Relaxed structures from a DFT study of interstitial W in SiGe (F-43m)

They can include metastable forms and reference structures, such as a clean host or a free molecule. Learned potentials proposed many of the starting structures, and made any amorphous part.

A periodic cell (Ge128Si128W, charge +1, net moment 1 μB), relaxed in HSE06:
257
Lattice="-11.1025 11.1025 11.1025 11.1025 -11.1025 11.1025 11.1025 11.1025 -11.1025" pbc="T T T"
Si 9.714 9.714 -9.714
Si 9.711 6.937 -6.94
Ge 11.102 8.323 -5.555
Ge 8.323 11.099 -5.561
Ge 8.325 5.552 -5.55
Ge 13.876 5.552 -5.549
Si 4.163 4.16 -4.162
Si 9.714 4.165 -4.163
Si 15.264 4.167 -4.161
Si 6.933 6.936 -4.163
Si 12.488 6.94 -4.161
Si 9.699 9.702 -4.174
Si 6.92 12.472 -4.178
Ge 2.774 2.774 -2.776
Ge 8.327 2.776 -2.776
Ge 13.878 2.776 -2.775
Ge 5.549 5.548 -2.775
Ge 11.101 5.551 -2.775
Ge 16.652 5.55 -2.772
Ge 8.322 8.322 -2.773
Ge 5.543 11.095 -2.788
Ge 11.114 11.062 -2.788
Ge 5.511 16.666 -2.788
Si 4.163 1.387 -1.388
Si 9.712 1.389 -1.385
Si 15.268 1.391 -1.388
Si 1.387 4.163 -1.389
Si 6.939 4.162 -1.388
Si 12.49 4.165 -1.387
Si 4.162 6.937 -1.391
Si 9.712 6.938 -1.386
Si 6.928 9.721 -1.401
Si 4.17 12.48 -1.401
Si 1.386 15.264 -1.386
Si 4.151 18.052 -1.372
Ge 2.773 0.003 0
Ge 8.324 0.003 0.003
Ge 13.88 0.004 -0.001
Ge 19.43 0 0.001
Ge 0 2.777 0
Ge 5.551 2.775 -0.001
Ge 11.102 2.776 -0.001
Ge 16.654 2.777 0.001
Ge 8.327 5.548 0
Ge 2.775 5.551 -0.001
Ge 13.876 5.552 0.001
Ge -0.001 8.327 -0.001
Ge 5.554 8.323 -0.004
Ge 11.1 8.322 0.004
Ge 2.772 11.106 -0.004
Ge 8.295 11.079 0.031
Ge 5.527 13.847 0.031
Ge 2.771 16.652 0.004
Ge 0 19.428 0.001
Si 4.158 -1.381 1.392
Si 9.713 -1.385 1.386
Si 1.386 1.39 1.388
Si 6.936 1.389 1.391
Si 12.489 1.388 1.386
Si 18.038 1.385 1.387
Si 4.165 4.164 1.385
Si 9.715 4.162 1.387
Si 15.265 4.164 1.388
Si 1.381 6.932 1.384
Si 6.941 6.938 1.385
Si 12.489 6.936 1.394
Si 4.142 9.694 1.372
Si 9.727 9.722 1.399
Si 1.386 12.493 1.385
Si 4.17 15.279 1.399
Si 1.384 18.041 1.394
Si 6.863 12.415 1.464
Ge 2.772 -2.772 2.776
Ge 8.323 -2.765 2.779
Ge -0.001 0.001 2.775
Ge 5.546 0.004 2.78
Ge 11.101 0.001 2.775
Ge 16.649 -0.004 2.772
Ge 2.778 2.776 2.772
Ge 8.328 2.775 2.775
Ge 13.876 2.776 2.773
Ge 19.426 2.773 2.773
Ge -0.005 5.547 2.774
Ge 11.101 5.548 2.777
Ge 5.553 5.551 2.773
Ge 2.764 8.315 2.778
Ge 8.331 8.323 2.772
Ge 5.482 11.034 2.845
Ge -0.001 11.105 2.773
Ge 8.295 13.847 2.8
Ge -2.777 13.88 2.775
Ge 2.772 13.882 2.772
Ge -0.004 16.653 2.777
Si 4.156 -4.154 4.171
Si 9.699 -4.153 4.176
Si 1.384 -1.385 4.165
Si 6.935 -1.381 4.168
Si 12.486 -1.389 4.161
Si 18.037 -1.392 4.157
Si -1.39 1.39 4.161
Si 4.159 1.391 4.167
Si 9.714 1.387 4.164
Si 15.261 1.384 4.157
Si -4.162 4.162 4.161
Si 1.393 4.165 4.157
Si 6.942 4.164 4.161
Si 12.488 4.16 4.163
Si -1.387 6.944 4.157
Si 4.167 6.938 4.16
Si 9.718 6.937 4.165
Si -4.16 9.711 4.167
Si 1.386 9.718 4.16
Si 6.954 9.694 4.184
Si -1.388 12.493 4.161
Si 4.142 12.506 4.184
Si -4.164 15.266 4.164
Si 1.385 15.269 4.165
Ge 16.653 -2.779 5.547
Ge 13.874 -0.001 5.547
Ge 0.004 2.777 5.543
Ge 5.555 2.776 5.549
Ge 16.65 2.772 5.541
Ge -2.774 5.556 5.543
Ge 2.78 5.55 5.546
Ge 13.874 5.552 5.548
Ge -0.002 8.332 5.546
Ge -2.776 11.106 5.549
Ge 8.322 -5.553 5.556
Ge 13.881 -5.551 5.555
Ge 5.55 -2.772 5.555
Ge 11.102 -2.772 5.555
Ge 2.771 0 5.555
Ge 8.326 0.003 5.553
Ge 11.102 2.774 5.553
Ge 8.327 5.551 5.551
Ge -5.552 8.323 5.555
Ge 5.549 8.315 5.563
Ge 11.103 8.325 5.553
Ge 2.764 11.1 5.563
Ge 8.331 11.106 5.555
Ge -5.549 13.878 5.553
Ge -0.001 13.879 5.551
Ge 5.554 13.882 5.555
Si 9.712 -6.941 6.941
Si 6.933 -4.164 6.942
Si 12.488 -4.166 6.939
Si 4.162 -1.385 6.943
Si 9.711 -1.387 6.941
Si 15.258 -1.395 6.93
Si 1.384 1.395 6.942
Si 6.939 1.39 6.94
Si 12.487 1.382 6.94
Si 15.253 4.148 6.929
Si -1.361 4.19 6.92
Si 4.17 4.165 6.934
Si 9.715 4.163 6.939
Si -4.156 6.936 6.943
Si 6.942 6.932 6.946
Si 12.491 6.937 6.941
Si 1.401 6.952 6.926
Si -6.937 9.713 6.943
Si -1.387 9.722 6.934
Si 4.167 9.718 6.94
Si 9.718 9.713 6.941
Si -4.162 12.49 6.94
Si 1.381 12.494 6.946
Si 6.941 12.493 6.94
Ge -2.769 2.783 8.236
Ge 8.327 -8.326 8.33
Ge 11.101 -5.552 8.327
Ge 2.779 -2.78 8.327
Ge 8.325 -2.777 8.327
Ge 13.876 -2.778 8.326
Ge 5.551 0.001 8.328
Ge 11.098 -0.001 8.328
Ge 2.784 2.777 8.322
Ge 8.327 2.777 8.327
Ge 13.873 2.772 8.329
Ge 5.552 5.547 8.331
Ge 0.016 5.568 8.311
Ge 11.102 5.551 8.328
Ge -2.774 8.335 8.322
Ge 2.78 8.332 8.328
Ge 8.327 8.327 8.328
Ge -5.551 11.103 8.328
Ge -0.005 11.104 8.331
Ge 5.553 11.105 8.328
Ge 11.101 11.101 8.331
Si 9.715 -9.714 9.716
Si 6.939 -6.938 9.716
Si 4.163 -4.165 9.718
Si 9.714 -4.164 9.714
Si 1.398 -1.4 9.73
Si 6.938 -1.388 9.715
Si 12.488 -1.389 9.711
Si -1.339 1.411 9.665
Si 4.166 1.39 9.716
Si 9.713 1.388 9.714
Si -4.141 4.213 9.665
Si 1.407 4.191 9.688
Si 6.94 4.161 9.717
Si 4.17 6.944 9.713
Si 9.715 6.939 9.715
Si -1.361 6.958 9.688
Si -9.717 9.715 9.718
Si -4.162 9.717 9.716
Si 1.393 9.722 9.713
Si 6.942 9.717 9.714
Ge 8.327 -5.551 11.102
Ge 5.553 -2.778 11.103
Ge 2.785 -0.003 11.106
Ge 8.326 0 11.101
W -2.775 2.777 11.101
Ge 0.091 2.783 11.095
Ge 5.554 2.773 11.105
Ge 11.099 2.776 11.102
Ge -2.769 5.643 11.095
Ge 2.784 5.556 11.101
Ge 8.327 5.551 11.102
Ge -5.555 8.337 11.106
Ge 0.004 8.335 11.101
Ge 5.554 8.33 11.102
Si 9.712 -6.942 12.489
Si 6.94 -4.164 12.49
Si 4.17 -1.392 12.494
Si 9.715 -1.386 12.487
Si 1.402 1.37 12.509
Si 6.94 1.385 12.493
Si -1.339 4.212 12.468
Si 4.166 4.162 12.489
Si 9.713 4.164 12.49
Si 1.384 6.936 12.483
Si 6.939 6.938 12.489
Si -4.182 6.954 12.509
Si 4.159 9.711 12.487
Ge 5.552 -5.552 13.878
Ge 2.779 -2.779 13.879
Ge 8.327 -2.773 13.875
Ge 0.012 -0.008 13.886
Ge 5.554 -0.004 13.883
Ge 2.785 2.772 13.882
Ge -5.56 5.564 13.886
Ge 0.012 5.563 13.918
Ge 5.551 5.55 13.877
Ge 2.771 8.323 13.878
Ge 8.326 8.325 13.876
Si 4.166 -4.167 15.267
Si 1.397 -1.395 15.273
Si -1.375 1.377 15.259
Si 4.17 1.384 15.271
Si 1.398 4.148 15.278
Si -4.175 4.176 15.259
Si 4.162 6.936 15.263
Ge 2.779 -0.001 16.657
Ge -0.003 2.772 16.659
Si 1.387 1.382 18.045
Ge 2.771 -2.772 19.429

A periodic cell (Ge128Si128W), relaxed in HSE06:
257
Lattice="-11.1025 11.1025 11.1025 11.1025 -11.1025 11.1025 11.1025 11.1025 -11.1025" pbc="T T T"
Si 9.713 9.716 -9.713
Si 9.712 6.938 -6.94
Ge 11.1 8.326 -5.552
Ge 8.32 11.102 -5.554
Ge 13.874 5.552 -5.548
Si 4.164 4.161 -4.163
Si 9.713 4.165 -4.162
Si 15.263 4.166 -4.16
Si 6.936 6.936 -4.165
Si 12.487 6.941 -4.161
Si 9.703 9.71 -4.168
Si 6.926 12.478 -4.162
Ge 2.777 2.774 -2.774
Ge 8.326 2.776 -2.775
Ge 13.876 2.777 -2.774
Ge 5.55 5.549 -2.776
Ge 11.1 5.554 -2.773
Ge 8.32 8.324 -2.776
Ge 5.543 11.095 -2.783
Si 4.164 1.387 -1.386
Si 9.714 1.388 -1.387
Si 15.267 1.389 -1.389
Si 6.939 4.163 -1.387
Si 12.489 4.165 -1.386
Si 4.161 6.936 -1.39
Si 9.712 6.942 -1.385
Si 6.926 9.716 -1.4
Si 4.164 12.478 -1.4
Si 1.39 15.264 -1.385
Ge 2.774 0.002 0.002
Ge 8.326 0 0
Ge 13.879 0.002 -0.001
Ge 19.429 0.001 0
Ge -0.001 2.776 0
Ge 5.552 2.776 0
Ge 11.101 2.776 0
Ge 16.654 2.776 0
Ge 2.774 5.55 -0.001
Ge 13.879 5.55 0.002
Ge 8.326 5.551 0
Ge 5.55 8.324 -0.006
Ge 11.103 8.324 0.007
Ge 8.326 11.049 0
Ge 2.772 11.102 -0.006
Ge -0.001 13.878 0
Ge 5.497 13.878 0
Ge 2.772 16.654 0.007
Ge -0.002 19.431 0.002
Si 4.161 -1.384 1.39
Si 15.266 -1.387 1.386
Si 1.386 1.389 1.389
Si 6.939 1.388 1.388
Si 12.489 1.387 1.387
Si 18.041 1.388 1.388
Si -1.388 4.163 1.388
Si 4.164 4.165 1.387
Si 9.714 4.163 1.388
Si 15.267 4.162 1.389
Si 1.387 6.938 1.386
Si 6.941 6.942 1.386
Si 12.492 6.935 1.391
Si -1.387 9.716 1.387
Si 4.158 9.71 1.377
Si 9.727 9.716 1.4
Si 1.39 12.493 1.386
Si 6.912 12.464 1.415
Si -1.388 15.266 1.388
Si 4.164 15.278 1.4
Si 1.384 18.044 1.391
Ge 2.772 -2.772 2.777
Ge 8.32 -2.773 2.776
Ge 13.879 -2.774 2.774
Ge -0.003 0.002 2.778
Ge 5.55 0.003 2.777
Ge 11.1 -0.002 2.774
Ge 16.653 -0.001 2.773
Ge -2.776 2.776 2.776
Ge 2.777 2.777 2.774
Ge 8.326 2.776 2.775
Ge 13.876 2.774 2.774
Ge 11.103 5.549 2.777
Ge 0 5.552 2.773
Ge 5.553 5.554 2.774
Ge -2.774 8.328 2.774
Ge 2.774 8.326 2.774
Ge 8.333 8.324 2.776
Ge 0.002 11.105 2.774
Ge 5.533 11.085 2.794
Ge -2.776 13.878 2.775
Ge 2.772 13.885 2.776
Ge -0.003 16.655 2.777
Si 4.157 -4.157 4.17
Si 9.703 -4.158 4.169
Si 1.385 -1.385 4.165
Si 6.936 -1.384 4.166
Si 12.487 -1.389 4.161
Si 18.039 -1.39 4.16
Si -1.39 1.39 4.166
Si 4.164 1.39 4.163
Si 9.713 1.387 4.162
Si 15.263 1.385 4.16
Si -4.162 4.161 4.166
Si 1.389 4.166 4.16
Si 6.94 4.165 4.162
Si 12.489 4.161 4.163
Si -1.386 6.941 4.16
Si 4.166 6.941 4.161
Si 9.717 6.936 4.166
Si -4.161 9.716 4.163
Si 1.389 9.717 4.161
Si 6.949 9.71 4.169
Si -1.387 12.492 4.162
Si 4.158 12.501 4.169
Si 1.384 15.269 4.166
Ge 16.652 -2.779 5.548
Ge 13.874 -0.001 5.548
Ge 0 2.782 5.549
Ge 16.653 2.769 5.549
Ge -2.77 5.552 5.549
Ge 2.778 5.552 5.548
Ge 0.001 8.33 5.548
Ge 8.32 -5.551 5.554
Ge 13.879 -5.553 5.552
Ge 5.55 -2.772 5.555
Ge 11.1 -2.774 5.553
Ge 2.776 0.002 5.55
Ge 8.325 0.002 5.553
Ge 5.552 2.777 5.55
Ge 11.101 2.774 5.55
Ge 8.328 5.55 5.553
Ge 13.877 5.549 5.55
Ge -5.55 8.328 5.55
Ge 5.553 8.326 5.552
Ge 11.103 8.324 5.555
Ge -2.774 11.104 5.55
Ge 2.774 11.105 5.553
Ge 8.333 11.102 5.554
Ge -5.55 13.877 5.553
Ge -0.002 13.88 5.553
Ge 5.55 13.885 5.554
Ge -2.778 16.652 5.55
Si 6.936 -4.161 6.943
Si 12.487 -4.166 6.938
Si 4.161 -1.385 6.942
Si 9.712 -1.387 6.94
Si 15.259 -1.394 6.933
Si 1.392 1.399 6.934
Si 6.938 1.389 6.941
Si 12.486 1.385 6.937
Si -1.376 4.176 6.94
Si 4.167 4.166 6.937
Si 9.715 4.162 6.941
Si 15.26 4.153 6.934
Si -4.153 6.944 6.934
Si 1.394 6.945 6.933
Si 6.941 6.939 6.94
Si 12.492 6.937 6.942
Si -6.937 9.713 6.942
Si -1.386 9.718 6.937
Si 4.166 9.718 6.938
Si 9.717 9.713 6.943
Si -4.162 12.489 6.941
Si 1.387 12.493 6.94
Si 6.941 12.493 6.937
Ge 8.326 -8.327 8.327
Ge 5.55 -5.55 8.33
Ge 11.1 -5.553 8.325
Ge 2.776 -2.777 8.329
Ge 8.325 -2.774 8.329
Ge 13.874 -2.779 8.326
Ge 0.017 -0.018 8.309
Ge 5.549 0.002 8.329
Ge 11.1 -0.001 8.326
Ge -2.776 2.776 8.274
Ge 2.778 2.782 8.327
Ge 8.326 2.776 8.328
Ge 13.875 2.769 8.327
Ge 11.104 5.549 8.329
Ge -5.57 5.569 8.309
Ge 0.008 5.56 8.319
Ge 5.553 5.552 8.326
Ge -8.328 8.328 8.329
Ge -2.77 8.33 8.327
Ge 2.778 8.33 8.326
Ge 8.328 8.326 8.329
Ge -5.549 11.1 8.329
Ge 0 11.105 8.326
Ge 5.553 11.105 8.325
Si 9.714 -9.714 9.715
Si 6.939 -6.939 9.715
Si 12.489 -6.94 9.714
Si 4.164 -4.164 9.717
Si 9.713 -4.165 9.714
Si 1.393 -1.393 9.726
Si 6.938 -1.386 9.716
Si 12.486 -1.39 9.712
Si -1.362 1.361 9.688
Si 4.16 1.39 9.717
Si 9.714 1.388 9.715
Si -4.191 4.19 9.688
Si 1.387 4.176 9.703
Si 6.939 4.163 9.715
Si -6.945 6.944 9.726
Si -1.376 6.938 9.703
Si 4.167 6.941 9.712
Si 9.715 6.938 9.716
Si -9.716 9.715 9.717
Si -4.162 9.712 9.717
Si 1.389 9.719 9.712
Si 6.94 9.716 9.714
Ge 8.326 -5.552 11.103
Ge 5.552 -2.777 11.104
Ge 11.101 -2.777 11.101
Ge 2.778 0 11.109
Ge 8.326 0.001 11.103
W -2.776 2.776 11.103
Ge 0.053 2.776 11.103
Ge 5.551 2.776 11.103
Ge -2.776 5.605 11.103
Ge 2.778 5.552 11.096
Ge 8.326 5.551 11.103
Ge -5.552 8.33 11.109
Ge 0 8.33 11.096
Ge 5.552 8.328 11.101
Si 6.94 -4.165 12.492
Si 4.167 -1.39 12.493
Si 1.386 1.376 12.503
Si 6.939 1.388 12.49
Si -1.362 4.19 12.517
Si 4.16 4.161 12.488
Si -4.176 6.938 12.503
Si 1.393 6.944 12.48
Si 6.938 6.938 12.489
Si -1.39 9.712 12.488
Ge 5.553 -5.553 13.881
Ge 2.778 -2.779 13.88
Ge 0.008 -0.008 13.887
Ge 5.553 -0.001 13.879
Ge -2.776 2.776 13.932
Ge 2.778 2.769 13.879
Ge 5.549 5.549 13.876
Ge -5.56 5.56 13.887
Ge 0.017 5.569 13.896
Ge 8.325 8.326 13.877
Si 4.166 -4.166 15.268
Si 1.394 -1.394 15.272
Si -1.376 1.376 15.265
Si 4.167 1.385 15.268
Si -4.176 4.176 15.265
Si 1.392 4.153 15.271
Si 6.938 4.162 15.265
Si 4.161 6.937 15.264
Ge 2.779 -0.001 16.657
Ge 0 2.769 16.657
Si 1.389 1.385 18.046
Si -1.39 4.161 18.039
Ge 0 -0.001 19.432

A periodic cell (Ge128Si128W, charge +1, net moment 1 μB), relaxed in DD-r2SCAN (7.7% exact exchange):
257
Lattice="-11.077 11.077 11.077 11.077 -11.077 11.077 11.077 11.077 -11.077" pbc="T T T"
Si 9.692 9.693 -9.692
Si 9.689 6.922 -6.924
Ge 8.306 5.539 -5.538
Ge 13.844 5.54 -5.536
Ge 11.077 8.304 -5.542
Ge 8.305 11.074 -5.549
Si 4.154 4.151 -4.152
Si 9.691 4.155 -4.154
Si 15.229 4.158 -4.151
Si 6.917 6.92 -4.154
Si 12.459 6.924 -4.151
Si 9.677 9.681 -4.164
Si 6.905 12.444 -4.169
Ge 2.768 2.768 -2.769
Ge 8.309 2.77 -2.769
Ge 13.846 2.771 -2.768
Ge 5.537 5.535 -2.769
Ge 11.076 5.539 -2.768
Ge 8.304 8.303 -2.768
Ge 11.089 11.039 -2.781
Ge 5.53 11.069 -2.782
Ge 5.5 16.628 -2.781
Si 4.154 1.385 -1.385
Si 9.69 1.387 -1.382
Si 15.233 1.388 -1.385
Si 1.384 4.153 -1.386
Si 6.924 4.153 -1.385
Si 12.461 4.155 -1.384
Si 4.152 6.921 -1.388
Si 9.69 6.922 -1.383
Si 6.911 9.697 -1.398
Si 4.158 12.45 -1.398
Si 1.383 15.229 -1.383
Ge 2.767 0.003 0
Ge 8.305 0.003 0.002
Ge 13.849 0.004 -0.001
Ge 19.386 0.001 0.001
Ge 0 2.77 0
Ge 5.539 2.769 -0.001
Ge 11.077 2.77 -0.001
Ge 16.616 2.771 0.001
Ge 2.769 5.538 -0.001
Ge 8.308 5.536 -0.001
Ge 13.845 5.539 0.001
Ge -0.001 8.308 -0.001
Ge 5.541 8.304 -0.004
Ge 11.076 8.303 0.004
Ge 8.279 11.048 0.029
Ge 2.765 11.08 -0.004
Ge 5.51 13.818 0.029
W 8.306 13.845 0.002
Ge 2.764 16.615 0.004
Ge 0 19.384 0.001
Si 4.149 -1.377 1.388
Si 9.691 -1.382 1.383
Si 1.384 1.387 1.385
Si 6.92 1.386 1.387
Si 12.461 1.385 1.383
Si 17.997 1.382 1.383
Si 4.156 4.155 1.381
Si 9.693 4.153 1.384
Si 15.231 4.154 1.385
Si 1.378 6.917 1.381
Si 6.926 6.922 1.382
Si 12.461 6.92 1.39
Si 4.134 9.673 1.369
Si 9.706 9.697 1.397
Si 1.383 12.465 1.382
Si -1.386 15.232 1.384
Si 4.158 15.245 1.397
Si 1.381 18 1.39
Si 6.851 12.39 1.456
Ge 2.766 -2.765 2.77
Ge 8.305 -2.759 2.773
Ge -0.001 0.002 2.769
Ge 5.534 0.004 2.773
Ge 11.076 0.001 2.768
Ge 16.611 -0.004 2.766
Ge 2.772 2.77 2.766
Ge 8.309 2.769 2.769
Ge 13.844 2.77 2.767
Ge 19.382 2.767 2.767
Ge -0.004 5.535 2.768
Ge 5.541 5.538 2.767
Ge 11.076 5.535 2.771
Ge 2.758 8.297 2.771
Ge 8.312 8.304 2.767
Ge 5.473 11.012 2.834
Ge -0.001 11.08 2.767
Ge -2.77 13.848 2.769
Ge 8.279 13.818 2.798
Ge 2.765 13.851 2.767
Ge -0.004 16.615 2.771
Si 17.996 -1.389 4.147
Si 15.226 1.381 4.147
Si 1.39 4.156 4.147
Si -1.383 6.929 4.147
Si 4.158 6.922 4.15
Si 1.383 9.697 4.15
Si 4.146 -4.144 4.162
Si 9.677 -4.143 4.166
Si 1.381 -1.381 4.155
Si 6.919 -1.377 4.159
Si 12.458 -1.385 4.151
Si -1.386 1.387 4.152
Si 4.15 1.388 4.157
Si 9.692 1.385 4.154
Si -4.152 4.153 4.152
Si 6.926 4.155 4.152
Si 12.46 4.151 4.153
Si 9.696 6.921 4.156
Si -4.151 9.689 4.157
Si 6.938 9.673 4.174
Si -1.384 12.465 4.152
Si 4.134 12.477 4.174
Si -4.154 15.231 4.154
Si 1.382 15.235 4.156
Ge 8.304 -5.539 5.544
Ge 13.85 -5.538 5.543
Ge 5.538 -2.765 5.542
Ge 11.077 -2.765 5.543
Ge 16.615 -2.772 5.535
Ge 2.766 0 5.542
Ge 8.308 0.003 5.541
Ge 13.843 0 5.535
Ge 0.005 2.771 5.53
Ge 5.542 2.77 5.536
Ge 11.077 2.768 5.54
Ge 16.612 2.766 5.528
Ge -2.767 5.544 5.53
Ge 2.774 5.538 5.534
Ge 8.309 5.538 5.539
Ge 13.842 5.539 5.535
Ge -5.539 8.305 5.542
Ge -0.001 8.313 5.534
Ge 5.536 8.297 5.549
Ge 11.078 8.306 5.541
Ge -2.769 11.081 5.536
Ge 2.758 11.075 5.549
Ge 8.312 11.08 5.543
Ge -5.536 13.847 5.541
Ge -0.001 13.848 5.539
Ge 5.541 13.851 5.543
Si 9.69 -6.925 6.925
Si 6.917 -4.154 6.927
Si 12.459 -4.156 6.922
Si 4.153 -1.381 6.927
Si 9.689 -1.384 6.925
Si 15.223 -1.392 6.913
Si 1.382 1.392 6.926
Si 6.923 1.387 6.924
Si 12.458 1.379 6.923
Si 15.219 4.139 6.913
Si -1.358 4.181 6.904
Si 4.161 4.156 6.918
Si 9.694 4.153 6.923
Si -4.147 6.921 6.926
Si 1.398 6.937 6.91
Si 6.927 6.917 6.93
Si 12.462 6.921 6.926
Si -6.92 9.692 6.927
Si -1.383 9.7 6.918
Si 4.158 9.697 6.924
Si 9.696 9.691 6.926
Si -4.152 12.462 6.924
Si 1.378 12.466 6.93
Si 6.926 12.465 6.924
Ge -2.763 2.776 8.217
Ge 8.308 -8.307 8.311
Ge 5.537 -5.539 8.312
Ge 11.076 -5.539 8.308
Ge 2.773 -2.773 8.308
Ge 8.306 -2.77 8.308
Ge 13.844 -2.771 8.306
Ge 5.539 0.002 8.309
Ge 11.073 -0.001 8.308
Ge 2.778 2.771 8.303
Ge 8.308 2.77 8.308
Ge 13.841 2.766 8.309
Ge 5.54 5.535 8.312
Ge 11.077 5.538 8.309
Ge 0.016 5.555 8.292
Ge -2.767 8.317 8.303
Ge 2.774 8.313 8.309
Ge 8.309 8.308 8.309
Ge -5.537 11.078 8.309
Ge -0.004 11.079 8.312
Ge 5.541 11.08 8.309
Si -1.336 1.406 9.644
Si -4.133 4.203 9.644
Si 9.693 -9.692 9.694
Si 6.924 -6.922 9.694
Si 4.154 -4.155 9.696
Si 9.691 -4.154 9.691
Si 1.395 -1.396 9.707
Si 6.923 -1.384 9.692
Si 12.459 -1.386 9.689
Si 4.156 1.387 9.694
Si 9.691 1.385 9.692
Si 1.404 4.181 9.666
Si 6.925 4.152 9.695
Si -6.935 6.934 9.707
Si -1.358 6.943 9.666
Si 4.161 6.929 9.691
Si 9.693 6.923 9.693
Si -9.694 9.693 9.696
Si -4.152 9.695 9.694
Si 1.39 9.7 9.691
Si 6.926 9.695 9.692
Ge 8.309 -5.538 11.077
Ge 5.541 -2.771 11.077
Ge 2.779 -0.003 11.08
Ge 8.307 0.001 11.076
Ge 0.091 2.776 11.071
Ge 5.541 2.767 11.079
Ge 11.074 2.77 11.077
Ge 2.778 5.544 11.075
Ge 8.308 5.539 11.076
Ge -2.763 5.629 11.071
Ge -5.542 8.318 11.08
Ge 0.005 8.317 11.075
Ge 5.542 8.311 11.076
Si -1.336 4.203 12.441
Si 9.69 -6.925 12.46
Si 6.925 -4.155 12.462
Si 4.161 -1.389 12.465
Si 9.693 -1.382 12.459
Si 1.4 1.367 12.48
Si 6.924 1.382 12.464
Si 4.156 4.153 12.46
Si -4.172 6.939 12.48
Si 1.382 6.921 12.454
Si 6.923 6.922 12.46
Si 4.15 9.689 12.458
Ge 5.54 -5.539 13.846
Ge 2.773 -2.772 13.847
Ge 8.308 -2.766 13.843
Ge 2.779 2.766 13.85
Ge 5.539 5.538 13.845
Ge 2.766 8.305 13.847
Ge 8.308 8.306 13.844
Ge 0.013 -0.008 13.855
Ge 5.542 -0.004 13.85
Ge -5.547 5.552 13.855
Ge 0.012 5.551 13.885
Si 4.157 -4.157 15.232
Si 1.394 -1.392 15.239
Si -1.371 1.373 15.226
Si 4.161 1.381 15.236
Si 1.395 4.139 15.243
Si -4.166 4.168 15.226
Si 4.153 6.92 15.228
Ge 2.773 0 16.619
Ge -0.001 2.766 16.621
Si 1.384 1.379 18.004
Ge 2.765 -2.765 19.385
Ge -0.001 -0.001 19.389
